Relaxed structures from a DFT study of an adatom of C on free-standing monolayer 1T-HfS2

They can include metastable forms and reference structures, such as a clean host or a free molecule. Learned potentials proposed many of the starting structures, and made any amorphous part.

A slab (CHf36S72), relaxed in HSE06:
109
Lattice="21.8967 0 0 -10.9484 18.9631 0 0 0 19" pbc="T T F"
S 7.253 16.829 7.733
S 1.797 1.036 7.78
S 5.548 1.081 7.766
S 9.139 1.063 7.839
S 12.758 1.079 7.849
S 16.381 1.099 7.841
S 20.028 1.106 7.843
S 7.356 4.245 7.812
S 3.71 4.26 7.763
S 5.492 7.381 7.833
S 3.626 10.506 7.841
S 7.315 10.509 7.844
S 9.144 13.637 7.84
S 1.779 13.67 7.841
S 5.45 13.655 7.793
S 10.972 16.79 7.844
S -0.037 16.85 7.847
S 3.602 16.855 7.795
S -0.045 4.189 7.931
S 10.988 4.241 7.875
S 14.634 4.236 7.935
S 1.793 7.359 7.88
S 9.169 7.393 7.873
S 12.814 7.397 7.949
S -0.039 10.509 7.907
S 10.987 10.554 7.934
S -1.867 13.676 7.911
S -7.342 16.827 7.933
S -3.678 16.836 7.886
S 18.297 4.185 7.994
S -1.838 7.347 7.973
S 16.455 7.368 7.995
S -3.665 10.526 7.975
S 14.609 10.566 7.995
S -5.504 13.698 7.977
S 12.774 13.751 7.995
Hf 3.698 0.08 9.122
Hf 1.919 3.161 9.122
Hf 5.534 3.194 9.22
Hf 3.631 12.628 9.25
Hf 5.438 15.781 9.196
Hf 9.071 15.793 9.192
Hf 7.265 18.922 9.191
Hf 7.322 0.004 9.276
Hf 10.954 0.001 9.275
Hf 9.155 3.171 9.273
Hf 12.788 3.16 9.32
Hf 3.665 6.337 9.27
Hf 7.324 6.342 9.27
Hf 10.967 6.331 9.338
Hf 1.817 9.471 9.306
Hf 5.478 9.485 9.269
Hf 9.132 9.494 9.317
Hf -0.017 12.632 9.32
Hf 7.284 12.639 9.25
Hf -1.838 15.8 9.313
Hf 1.804 15.793 9.253
Hf 10.851 18.906 9.27
Hf 3.64 18.95 9.253
Hf 16.434 3.14 9.376
Hf 20.082 3.077 9.415
Hf -3.628 6.295 9.44
Hf 0.021 6.288 9.375
Hf 14.613 6.319 9.399
Hf -5.473 9.482 9.422
Hf -1.827 9.464 9.391
Hf 12.779 9.495 9.398
Hf -3.666 12.648 9.394
Hf -7.311 12.673 9.441
Hf 10.937 12.661 9.375
Hf -5.492 15.836 9.38
Hf 12.705 15.852 9.417
S 3.699 2.135 10.616
S 7.25 14.741 10.648
S 8.95 17.809 10.644
S 5.444 17.87 10.649
S 7.306 2.13 10.686
S 10.945 2.101 10.726
S 14.586 2.061 10.749
S 1.893 5.208 10.695
S 5.497 5.263 10.683
S 9.12 5.266 10.726
S 3.664 8.417 10.715
S 7.291 8.428 10.721
S 1.833 11.585 10.725
S 5.457 11.587 10.69
S 9.077 11.599 10.747
S 3.64 14.742 10.666
S 0.002 14.755 10.728
S -1.826 17.927 10.722
S 1.817 17.894 10.694
S -5.493 17.999 10.698
S 0.276 2.03 10.825
S 18.247 2.011 10.774
S -1.777 5.209 10.833
S 12.764 5.249 10.785
S 16.424 5.232 10.836
S 0.031 8.412 10.787
S 10.928 8.429 10.784
S 14.593 8.424 10.84
S -1.813 11.594 10.798
S 12.742 11.605 10.836
S -7.327 14.818 10.835
S -3.648 14.782 10.793
S 10.865 14.795 10.774
S -9.052 18.184 10.823
S -3.635 8.42 10.85
S -5.474 11.603 10.852
C 0.488 0.282 11.267

A slab (CHf36S72), relaxed in HSE06:
109
Lattice="21.8967 0 0 -10.9484 18.9631 0 0 0 19" pbc="T T F"
S 16.44 1.048 7.649
S 5.481 1.069 7.601
S 9.116 1.05 7.622
S 12.778 1.052 7.622
S -0.009 4.214 7.616
S 3.663 4.218 7.604
S 7.303 4.207 7.607
S 10.956 4.209 7.615
S 14.613 4.206 7.631
S 18.26 4.202 7.649
S -1.831 7.374 7.615
S 1.814 7.379 7.592
S 5.481 7.375 7.585
S 9.134 7.369 7.595
S 12.781 7.371 7.615
S 16.426 7.372 7.622
S -3.656 10.542 7.616
S -0.012 10.542 7.6
S 3.641 10.54 7.584
S 7.302 10.53 7.585
S 10.956 10.535 7.607
S 14.597 10.544 7.621
S -5.486 13.708 7.636
S -1.838 13.704 7.614
S 1.813 13.703 7.601
S 5.466 13.703 7.592
S 9.127 13.683 7.604
S 12.763 13.683 7.6
S -3.666 16.861 7.637
S -0.009 16.859 7.617
S 3.647 16.862 7.616
S 7.295 16.865 7.617
S 1.79 1.034 7.688
S 20.111 1.031 7.72
S -7.323 16.87 7.672
S 10.948 16.897 7.688
Hf 10.965 0.002 9.048
Hf 3.703 0.077 8.988
Hf 1.823 3.173 9.037
Hf 9.132 3.163 9.05
Hf -0.003 6.319 9.047
Hf 3.64 6.333 9.014
Hf 7.303 6.331 9.023
Hf 10.956 6.317 9.044
Hf -5.467 9.467 9.047
Hf -1.826 9.481 9.044
Hf 1.82 9.485 9.023
Hf 5.467 9.486 9.009
Hf 9.117 9.473 9.023
Hf 12.775 9.473 9.049
Hf -0.002 12.644 9.04
Hf 3.644 12.645 9.023
Hf 7.284 12.645 9.015
Hf 12.733 15.718 8.987
Hf 1.825 15.805 9.045
Hf 5.475 15.807 9.048
Hf 9.113 15.798 9.037
Hf 18.283 -0.001 9.091
Hf -1.806 3.131 9.091
Hf 5.485 3.199 9.063
Hf 12.783 3.157 9.055
Hf 16.437 3.153 9.081
Hf -3.636 6.306 9.063
Hf 14.607 6.314 9.054
Hf -7.283 12.622 9.076
Hf -3.65 12.645 9.052
Hf 10.921 12.614 9.062
Hf -5.486 15.81 9.089
Hf -1.828 15.802 9.052
Hf -3.624 18.96 9.076
Hf 3.67 18.959 9.064
Hf -10.913 18.944 9.29
S 3.668 2.11 10.484
S 7.302 2.119 10.484
S 10.949 2.107 10.484
S 14.593 2.104 10.499
S 18.247 2.108 10.53
S -1.817 5.291 10.499
S 1.843 5.295 10.469
S 5.474 5.29 10.469
S 9.12 5.276 10.47
S 12.772 5.269 10.484
S 16.424 5.274 10.498
S -3.649 8.438 10.484
S 0.005 8.44 10.469
S 3.651 8.438 10.45
S 7.293 8.432 10.455
S 10.94 8.428 10.47
S 14.598 8.428 10.483
S -5.473 11.586 10.493
S -1.825 11.592 10.477
S 1.824 11.589 10.461
S 5.467 11.583 10.451
S 9.105 11.578 10.469
S 12.765 11.58 10.484
S -7.329 14.746 10.487
S -0.003 14.748 10.478
S 3.642 14.739 10.47
S 7.285 14.72 10.469
S 10.955 14.732 10.483
S -3.652 14.75 10.496
S -5.487 17.938 10.487
S -1.822 17.91 10.493
S 1.817 17.905 10.485
S 5.458 17.891 10.5
S 0.049 2.238 10.558
S 9.036 17.801 10.558
S -9.022 17.849 10.731
C -10.397 18.642 11.416

A slab (CHf36S72, charge -1, net moment 1 μB), relaxed in r2SCAN+rVV10:
109
Lattice="21.7999 0 0 -10.8999 18.8793 0 0 0 19" pbc="T T F"
S 9.081 1.045 7.535
S 12.727 1.048 7.544
S 7.259 4.19 7.537
S 10.907 4.195 7.533
S 1.809 7.333 7.549
S 5.447 7.34 7.534
S 9.088 7.347 7.533
S 12.724 7.345 7.542
S -3.633 10.488 7.538
S 0 10.485 7.532
S 3.632 10.489 7.529
S 7.272 10.496 7.543
S -1.819 13.636 7.533
S 1.82 13.636 7.531
S 0.001 16.778 7.53
S 5.435 1.039 7.579
S 16.368 1.051 7.585
S -0.006 4.181 7.606
S 3.619 4.185 7.578
S 14.557 4.185 7.564
S 18.184 4.174 7.611
S -1.81 7.332 7.558
S 16.356 7.337 7.551
S 10.904 10.513 7.564
S 14.533 10.496 7.552
S -5.455 13.645 7.56
S 5.456 13.643 7.556
S 9.095 13.648 7.586
S 12.708 13.66 7.613
S -7.281 16.782 7.608
S -3.644 16.778 7.552
S 3.645 16.781 7.556
S 7.279 16.787 7.646
S 1.749 1.008 7.746
S 20.049 1.011 7.777
S 10.901 16.857 7.779
Hf 10.897 -0.001 8.965
Hf 5.442 3.14 8.996
Hf 9.08 3.14 8.963
Hf 12.718 3.141 8.976
Hf 16.356 3.148 9.046
Hf -3.62 6.288 8.999
Hf 0.011 6.284 9.02
Hf 3.624 6.278 8.988
Hf 7.261 6.291 8.963
Hf 10.898 6.291 8.971
Hf 14.537 6.292 8.983
Hf -5.446 9.441 8.978
Hf -1.813 9.437 8.977
Hf 1.822 9.436 8.974
Hf 5.448 9.436 8.964
Hf 9.08 9.442 8.976
Hf 12.72 9.441 8.983
Hf -7.263 12.598 9.001
Hf -3.633 12.59 8.978
Hf 0.001 12.586 8.964
Hf 3.637 12.586 8.974
Hf 7.264 12.592 9.004
Hf 10.906 12.587 9.046
Hf -5.452 15.746 9.023
Hf -1.817 15.737 8.976
Hf 1.819 15.734 8.975
Hf 5.454 15.733 9.028
Hf -3.651 18.877 8.99
Hf 3.638 18.872 9.004
Hf 3.597 0.007 9.06
Hf 18.151 0.03 9.054
Hf -1.794 3.142 9.094
Hf 1.806 3.111 9.057
Hf 9.103 15.702 9.056
Hf -9.075 15.753 9.096
Hf 10.849 18.85 9.468
S 7.285 2.103 10.421
S 10.897 2.097 10.407
S 14.511 2.097 10.443
S 9.085 5.244 10.401
S 12.712 5.245 10.412
S 5.464 5.256 10.42
S 16.342 5.264 10.446
S -3.632 8.406 10.421
S 0.004 8.414 10.424
S 3.638 8.404 10.41
S 7.265 8.387 10.406
S 10.899 8.385 10.412
S 14.536 8.391 10.419
S -5.435 11.529 10.422
S -1.81 11.539 10.408
S 1.813 11.538 10.406
S 5.435 11.523 10.417
S 9.072 11.516 10.442
S 12.73 11.519 10.447
S -3.61 14.673 10.425
S 0 14.678 10.406
S 3.608 14.668 10.428
S -1.802 17.827 10.412
S 1.798 17.823 10.418
S 3.672 2.12 10.488
S 18.138 2.105 10.518
S -1.825 5.3 10.475
S 1.836 5.294 10.46
S -7.222 14.647 10.478
S 7.223 14.633 10.473
S 10.892 14.654 10.519
S -5.396 17.821 10.462
S 5.386 17.816 10.472
S 0.016 2.298 10.6
S -8.903 17.744 10.602
S 8.819 17.677 10.689
C 10.145 18.45 11.471

A slab (CHf36S72, charge -1, net moment 1 μB), relaxed in r2SCAN+rVV10:
109
Lattice="21.7999 0 0 -10.8999 18.8793 0 0 0 19" pbc="T T F"
S 5.507 1.07 7.722
S 3.679 4.235 7.722
S 7.225 16.758 7.724
S 1.784 1.031 7.757
S 9.1 1.058 7.791
S 12.708 1.071 7.805
S 16.317 1.088 7.812
S 19.942 1.087 7.804
S 7.315 4.224 7.768
S 10.938 4.222 7.822
S 1.789 7.331 7.831
S 5.465 7.352 7.792
S 9.125 7.362 7.822
S 3.613 10.468 7.809
S 7.281 10.471 7.805
S 1.78 13.614 7.811
S 5.429 13.603 7.77
S 9.1 13.588 7.812
S 10.912 16.728 7.803
S -3.657 16.764 7.829
S -0.028 16.775 7.809
S 3.594 16.781 7.77
S -0.039 4.178 7.878
S 14.568 4.217 7.889
S 18.213 4.168 7.934
S -1.83 7.319 7.921
S 16.38 7.337 7.938
S 12.757 7.366 7.899
S -3.647 10.481 7.923
S -0.034 10.467 7.861
S 10.936 10.509 7.889
S 14.543 10.518 7.937
S -5.477 13.636 7.92
S -1.853 13.617 7.86
S 12.715 13.69 7.934
S -7.302 16.757 7.877
Hf 3.676 0.071 9.107
Hf 1.9 3.148 9.107
Hf 7.283 0.007 9.229
Hf 10.904 0.003 9.237
Hf 5.5 3.175 9.186
Hf 9.108 3.156 9.227
Hf 3.647 6.304 9.231
Hf 7.287 6.311 9.227
Hf 5.454 9.442 9.238
Hf 3.618 12.574 9.23
Hf 7.255 12.583 9.231
Hf 1.798 15.726 9.23
Hf 5.419 15.716 9.189
Hf 9.038 15.724 9.184
Hf 7.236 18.845 9.184
Hf 10.801 18.823 9.242
Hf 3.624 18.871 9.231
Hf 12.729 3.148 9.279
Hf 16.363 3.13 9.334
Hf 0.019 6.261 9.325
Hf 10.915 6.302 9.292
Hf -1.819 9.423 9.345
Hf 1.811 9.428 9.271
Hf 9.091 9.451 9.279
Hf -3.649 12.593 9.344
Hf -0.015 12.578 9.284
Hf 10.892 12.608 9.334
Hf -1.83 15.734 9.27
Hf -5.469 15.766 9.324
Hf 19.997 3.07 9.366
Hf -3.613 6.267 9.389
Hf 14.546 6.291 9.352
Hf -5.45 9.441 9.374
Hf 12.72 9.453 9.352
Hf -7.28 12.619 9.387
Hf 12.657 15.787 9.367
S 3.677 2.123 10.595
S 7.222 14.674 10.646
S 8.922 17.738 10.636
S 5.418 17.797 10.645
S 18.165 2.018 10.744
S 7.272 2.118 10.654
S 10.891 2.092 10.687
S 14.52 2.06 10.723
S 1.877 5.193 10.666
S 5.47 5.239 10.654
S 9.076 5.241 10.685
S 0.026 8.374 10.748
S 3.645 8.378 10.689
S 7.257 8.387 10.687
S 1.82 11.532 10.702
S 5.432 11.532 10.67
S 9.044 11.545 10.723
S -3.635 14.716 10.747
S -0.003 14.691 10.702
S 3.62 14.677 10.653
S 10.83 14.724 10.744
S -1.823 17.848 10.688
S 1.803 17.819 10.67
S -5.464 17.909 10.665
S 0.243 2.031 10.795
S -1.771 5.188 10.794
S 12.705 5.228 10.75
S 16.351 5.213 10.794
S -3.621 8.382 10.81
S 10.88 8.39 10.751
S 14.527 8.388 10.798
S -1.81 11.542 10.758
S -5.452 11.553 10.809
S 12.69 11.555 10.794
S -7.292 14.752 10.794
S -9.019 18.074 10.792
C 0.468 0.272 11.278

A slab (CHf36S72, charge -1, net moment 1 μB), relaxed in HSE06:
109
Lattice="21.8967 0 0 -10.9484 18.9631 0 0 0 19" pbc="T T F"
S 9.12 1.05 7.53
S 12.783 1.053 7.54
S 7.289 4.209 7.533
S 10.954 4.215 7.528
S 1.816 7.366 7.546
S 5.469 7.373 7.531
S 9.127 7.38 7.53
S 12.779 7.379 7.537
S 16.428 7.37 7.545
S -3.649 10.536 7.531
S 0 10.532 7.526
S 3.648 10.538 7.527
S 7.303 10.544 7.542
S 14.596 10.542 7.547
S -1.827 13.697 7.526
S 1.829 13.698 7.528
S -3.661 16.853 7.546
S 0.001 16.853 7.526
S 5.457 1.043 7.577
S 16.442 1.055 7.589
S -0.008 4.2 7.604
S 3.631 4.204 7.577
S 14.619 4.205 7.559
S 18.265 4.194 7.608
S -1.818 7.365 7.552
S 10.951 10.559 7.562
S -5.48 13.706 7.554
S 5.481 13.708 7.559
S 9.135 13.711 7.591
S 12.764 13.721 7.611
S -7.315 16.856 7.606
S 3.664 16.855 7.558
S 1.756 1.014 7.748
S 7.313 16.864 7.654
S 20.135 1.018 7.776
S 10.949 16.928 7.778
Hf 7.278 -0.001 8.982
Hf 10.944 0 8.956
Hf 5.462 3.153 8.989
Hf 9.118 3.155 8.954
Hf 12.773 3.156 8.968
Hf 16.428 3.164 9.036
Hf -3.637 6.316 8.989
Hf 0.011 6.311 9.012
Hf 3.638 6.304 8.982
Hf 7.291 6.319 8.956
Hf 10.946 6.319 8.963
Hf 14.601 6.322 8.974
Hf -5.47 9.484 8.968
Hf -1.822 9.479 8.966
Hf 1.828 9.478 8.966
Hf 5.471 9.478 8.958
Hf 9.12 9.484 8.971
Hf 12.776 9.483 8.976
Hf -3.65 12.646 8.967
Hf 0 12.642 8.955
Hf 3.652 12.643 8.969
Hf 7.296 12.649 9.001
Hf 10.955 12.644 9.039
Hf -7.296 12.655 8.992
Hf -5.477 15.817 9.013
Hf -1.826 15.808 8.966
Hf 1.826 15.805 8.968
Hf 5.478 15.805 9.034
Hf 3.655 18.958 8.998
Hf 3.605 0.006 9.056
Hf 18.242 0.032 9.057
Hf 1.808 3.119 9.055
Hf -1.8 3.155 9.091
Hf -9.116 15.826 9.094
Hf 9.149 15.78 9.057
Hf 10.88 18.924 9.478
S 7.316 2.113 10.408
S 10.944 2.107 10.394
S 14.573 2.109 10.43
S 1.843 5.318 10.449
S 5.488 5.279 10.409
S 9.124 5.267 10.389
S 12.768 5.27 10.4
S 16.414 5.289 10.433
S -3.649 8.444 10.407
S 3.653 8.442 10.399
S 7.296 8.424 10.396
S 10.948 8.422 10.401
S 14.601 8.429 10.407
S 0.002 8.453 10.41
S -5.459 11.581 10.408
S -1.819 11.591 10.394
S 1.819 11.589 10.394
S 5.458 11.573 10.407
S 9.113 11.566 10.433
S 12.788 11.57 10.435
S -3.627 14.738 10.411
S -0.002 14.744 10.393
S 3.62 14.733 10.421
S -5.421 17.9 10.45
S -1.811 17.906 10.398
S 1.804 17.904 10.405
S 3.688 2.129 10.479
S 18.216 2.119 10.51
S -1.834 5.327 10.464
S -7.251 14.711 10.466
S 7.257 14.697 10.467
S 10.942 14.716 10.512
S 5.407 17.9 10.466
S 0.012 2.311 10.595
S -8.94 17.819 10.596
S 8.861 17.759 10.687
C 10.194 18.52 11.474

A slab (CHf36S72, charge -2), relaxed in r2SCAN+rVV10:
109
Lattice="21.7999 0 0 -10.8999 18.8793 0 0 0 19" pbc="T T F"
S 5.501 1.066 7.706
S 3.674 4.232 7.705
S 7.228 16.76 7.72
S 1.787 1.033 7.753
S 9.099 1.057 7.776
S 12.709 1.068 7.785
S 16.321 1.085 7.8
S 19.945 1.082 7.789
S 7.313 4.224 7.751
S 10.936 4.221 7.796
S 1.789 7.332 7.812
S 5.464 7.353 7.776
S 9.122 7.363 7.797
S -0.033 10.469 7.842
S 3.614 10.471 7.797
S 7.279 10.474 7.785
S -1.851 13.618 7.843
S 1.782 13.616 7.801
S 5.429 13.606 7.757
S 9.099 13.594 7.801
S 10.909 16.734 7.789
S -3.656 16.764 7.811
S -0.026 16.775 7.797
S 3.596 16.78 7.757
S -0.034 4.18 7.865
S 14.569 4.216 7.869
S 18.213 4.169 7.909
S -1.828 7.32 7.904
S 16.381 7.338 7.913
S 12.758 7.367 7.877
S -3.645 10.483 7.907
S 10.935 10.511 7.87
S 14.544 10.519 7.912
S -5.475 13.638 7.904
S 12.716 13.69 7.91
S -7.297 16.762 7.864
Hf 3.673 0.07 9.11
Hf 1.898 3.147 9.11
Hf 7.28 0.009 9.216
Hf 10.903 0.004 9.223
Hf 5.496 3.173 9.171
Hf 9.105 3.156 9.209
Hf 3.647 6.301 9.217
Hf 7.285 6.308 9.209
Hf 5.455 9.441 9.224
Hf 3.619 12.575 9.221
Hf 7.256 12.584 9.22
Hf 1.798 15.728 9.221
Hf 5.421 15.717 9.183
Hf 9.041 15.726 9.182
Hf 7.238 18.847 9.18
Hf 10.805 18.826 9.242
Hf 3.625 18.872 9.22
Hf 12.727 3.148 9.26
Hf 16.363 3.13 9.315
Hf 19.996 3.07 9.345
Hf 0.018 6.26 9.31
Hf 10.913 6.302 9.269
Hf 14.544 6.29 9.329
Hf -1.819 9.424 9.329
Hf 1.812 9.427 9.258
Hf 9.09 9.45 9.261
Hf 12.719 9.453 9.33
Hf -3.649 12.594 9.329
Hf -0.015 12.579 9.273
Hf 10.892 12.609 9.315
Hf -1.832 15.737 9.259
Hf -5.471 15.766 9.31
Hf 12.657 15.787 9.347
Hf -3.613 6.268 9.37
Hf -5.452 9.441 9.356
Hf -7.281 12.62 9.37
S 3.678 2.125 10.591
S 7.272 2.119 10.645
S 5.471 5.24 10.644
S 3.618 14.676 10.645
S 7.221 14.672 10.644
S 8.922 17.739 10.633
S 5.416 17.799 10.643
S 18.162 2.022 10.731
S 10.889 2.093 10.67
S 14.518 2.063 10.712
S 1.874 5.197 10.657
S 9.076 5.241 10.666
S 12.704 5.229 10.734
S 0.023 8.374 10.734
S 3.645 8.377 10.68
S 7.256 8.385 10.67
S 10.88 8.388 10.736
S -1.813 11.54 10.745
S 1.819 11.531 10.695
S 5.432 11.53 10.659
S 9.045 11.543 10.712
S -3.638 14.714 10.734
S -0.005 14.69 10.696
S 10.832 14.719 10.732
S -1.824 17.849 10.679
S 1.8 17.82 10.659
S -5.463 17.905 10.657
S 0.237 2.031 10.79
S -1.774 5.187 10.783
S 16.348 5.213 10.774
S -3.623 8.382 10.797
S 14.524 8.386 10.777
S -5.454 11.552 10.797
S 12.688 11.553 10.774
S -7.295 14.751 10.785
S -9.023 18.069 10.787
C 0.459 0.267 11.295

A slab (CHf36S72, charge -2, net moment 2 μB), relaxed in r2SCAN+rVV10:
109
Lattice="21.7999 0 0 -10.8999 18.8793 0 0 0 19" pbc="T T F"
S 1.787 1.032 7.742
S 5.502 1.068 7.707
S 3.675 4.231 7.707
S 7.312 4.222 7.749
S 7.226 16.758 7.712
S 9.098 1.057 7.765
S 12.708 1.069 7.781
S 16.32 1.084 7.788
S 19.946 1.079 7.788
S 10.935 4.22 7.798
S 1.789 7.331 7.807
S 5.464 7.351 7.765
S 9.122 7.361 7.798
S -0.033 10.467 7.836
S 3.613 10.468 7.787
S 7.28 10.472 7.781
S -1.852 13.617 7.837
S 1.781 13.615 7.78
S 5.43 13.606 7.751
S 9.099 13.592 7.788
S 10.908 16.735 7.788
S -3.656 16.763 7.806
S -0.028 16.774 7.787
S 3.598 16.779 7.751
S -0.034 4.175 7.858
S 14.567 4.215 7.866
S 18.211 4.168 7.909
S -1.829 7.319 7.892
S 16.379 7.338 7.913
S 12.756 7.365 7.87
S -3.648 10.481 7.9
S 10.934 10.509 7.866
S 14.544 10.516 7.913
S -5.476 13.636 7.892
S 12.715 13.688 7.91
S -7.301 16.762 7.858
Hf 3.678 0.071 9.102
Hf 1.9 3.15 9.103
Hf 7.286 0.008 9.211
Hf 10.906 0.002 9.215
Hf 5.502 3.176 9.17
Hf 9.108 3.155 9.208
Hf 3.65 6.306 9.211
Hf 7.287 6.311 9.208
Hf 1.814 9.43 9.249
Hf 5.454 9.445 9.215
Hf 3.619 12.576 9.211
Hf 7.253 12.583 9.212
Hf -1.827 15.735 9.249
Hf 1.8 15.726 9.211
Hf 5.421 15.716 9.175
Hf 9.039 15.724 9.175
Hf 7.237 18.846 9.174
Hf 10.809 18.827 9.237
Hf 3.624 18.869 9.212
Hf 12.728 3.147 9.257
Hf 16.361 3.128 9.312
Hf 19.996 3.074 9.337
Hf 0.019 6.265 9.303
Hf 10.915 6.302 9.269
Hf 14.545 6.29 9.328
Hf -1.816 9.428 9.321
Hf 9.089 9.45 9.258
Hf 12.719 9.452 9.329
Hf -3.644 12.593 9.321
Hf -0.01 12.58 9.262
Hf 10.889 12.606 9.313
Hf -5.465 15.764 9.303
Hf 12.66 15.782 9.338
Hf -3.612 6.27 9.365
Hf -5.449 9.441 9.353
Hf -7.277 12.617 9.365
S 3.679 2.124 10.586
S 7.276 2.119 10.639
S 5.473 5.241 10.639
S 3.621 14.677 10.635
S 7.223 14.673 10.634
S 8.925 17.74 10.632
S 5.419 17.799 10.634
S 18.167 2.026 10.726
S 10.895 2.093 10.666
S 14.521 2.063 10.703
S 1.876 5.2 10.655
S 9.079 5.242 10.671
S 12.707 5.229 10.73
S 0.027 8.376 10.726
S 3.647 8.38 10.671
S 7.26 8.389 10.666
S 10.882 8.391 10.731
S -1.807 11.543 10.745
S 1.823 11.532 10.683
S 5.434 11.533 10.659
S 9.047 11.545 10.703
S -3.633 14.715 10.726
S -0.002 14.692 10.684
S 10.838 14.721 10.726
S -1.819 17.848 10.671
S 1.804 17.819 10.659
S -5.458 17.904 10.654
S 0.235 2.035 10.779
S -1.771 5.189 10.774
S 16.352 5.215 10.777
S -3.619 8.384 10.788
S 14.529 8.388 10.775
S -5.449 11.553 10.788
S 12.692 11.555 10.777
S -7.291 14.751 10.774
S -9.019 18.066 10.778
C 0.457 0.266 11.293

A slab (CHf36S72, charge -2), relaxed in HSE06:
109
Lattice="21.8967 0 0 -10.9484 18.9631 0 0 0 19" pbc="T T F"
S 9.133 13.654 7.543
S 7.299 4.179 7.646
S 10.965 4.179 7.644
S 9.132 7.346 7.58
S 5.469 7.358 7.609
S 12.796 7.359 7.608
S 3.638 10.546 7.619
S 7.291 10.521 7.566
S 10.974 10.521 7.566
S 14.628 10.547 7.62
S 5.455 13.731 7.629
S 12.811 13.732 7.631
S 5.452 1.023 7.727
S 9.132 1.024 7.7
S 12.813 1.023 7.724
S 3.643 4.191 7.682
S 14.623 4.191 7.679
S -1.815 7.368 7.688
S 1.813 7.368 7.655
S 16.453 7.369 7.654
S -3.632 10.549 7.66
S 0 10.548 7.66
S -5.453 13.721 7.683
S -1.816 13.713 7.689
S 1.821 13.72 7.681
S -7.283 16.877 7.741
S -3.644 16.855 7.72
S 0.011 16.854 7.718
S 3.652 16.876 7.738
S 7.226 16.964 7.716
S 11.04 16.964 7.717
S -0.034 4.189 7.759
S 18.301 4.189 7.758
S 1.738 0.986 7.854
S 16.529 0.985 7.852
S 20.082 1.039 7.977
Hf 7.302 6.323 9.03
Hf 10.963 6.323 9.029
Hf 5.493 9.496 9.021
Hf 9.133 9.497 8.975
Hf 12.773 9.496 9.021
Hf 7.344 12.694 8.994
Hf 10.922 12.694 8.995
Hf 9.133 15.957 9.008
Hf 1.8 3.112 9.149
Hf 16.465 3.111 9.146
Hf 5.466 3.153 9.109
Hf 9.133 3.154 9.089
Hf 12.8 3.153 9.106
Hf -3.643 6.306 9.138
Hf 0.011 6.306 9.139
Hf 3.647 6.31 9.075
Hf 14.619 6.31 9.073
Hf -5.471 9.48 9.076
Hf -1.816 9.478 9.1
Hf 1.84 9.48 9.076
Hf -3.647 12.647 9.112
Hf 0.016 12.647 9.111
Hf 3.677 12.649 9.081
Hf 14.588 12.649 9.083
Hf 5.535 15.806 9.138
Hf 12.729 15.807 9.141
Hf 0.027 18.958 9.148
Hf 3.593 0.002 9.196
Hf 14.673 0.001 9.193
Hf -5.491 15.81 9.163
Hf -1.816 15.807 9.15
Hf 1.859 15.81 9.16
Hf -3.658 18.958 9.15
Hf 20.081 3.135 9.319
Hf 7.466 18.853 9.535
Hf 10.8 18.854 9.535
C 9.134 17.527 10.268
S 7.324 8.435 10.445
S 10.942 8.434 10.444
S 9.132 11.571 10.43
S 7.315 2.126 10.549
S 10.951 2.126 10.548
S 5.5 5.29 10.505
S 9.133 5.288 10.481
S 12.766 5.289 10.503
S 16.401 5.315 10.55
S 3.679 8.441 10.485
S 14.587 8.44 10.485
S -3.652 8.459 10.534
S 0.021 8.459 10.534
S -5.477 11.58 10.52
S -1.815 11.588 10.538
S 1.846 11.581 10.519
S 5.507 11.571 10.459
S 12.758 11.571 10.46
S 7.32 14.684 10.491
S 10.944 14.684 10.493
S 3.684 2.13 10.596
S 14.582 2.129 10.592
S 1.865 5.315 10.552
S -1.816 5.365 10.622
S -7.29 14.709 10.558
S -3.636 14.733 10.573
S 0.005 14.733 10.571
S 3.658 14.709 10.555
S -5.45 17.904 10.604
S -1.815 17.912 10.582
S 1.82 17.903 10.601
S 0.088 2.275 10.733
S 18.177 2.275 10.732
S -9.061 17.827 10.707
S 5.43 17.826 10.704
S 9.132 18.761 11.457
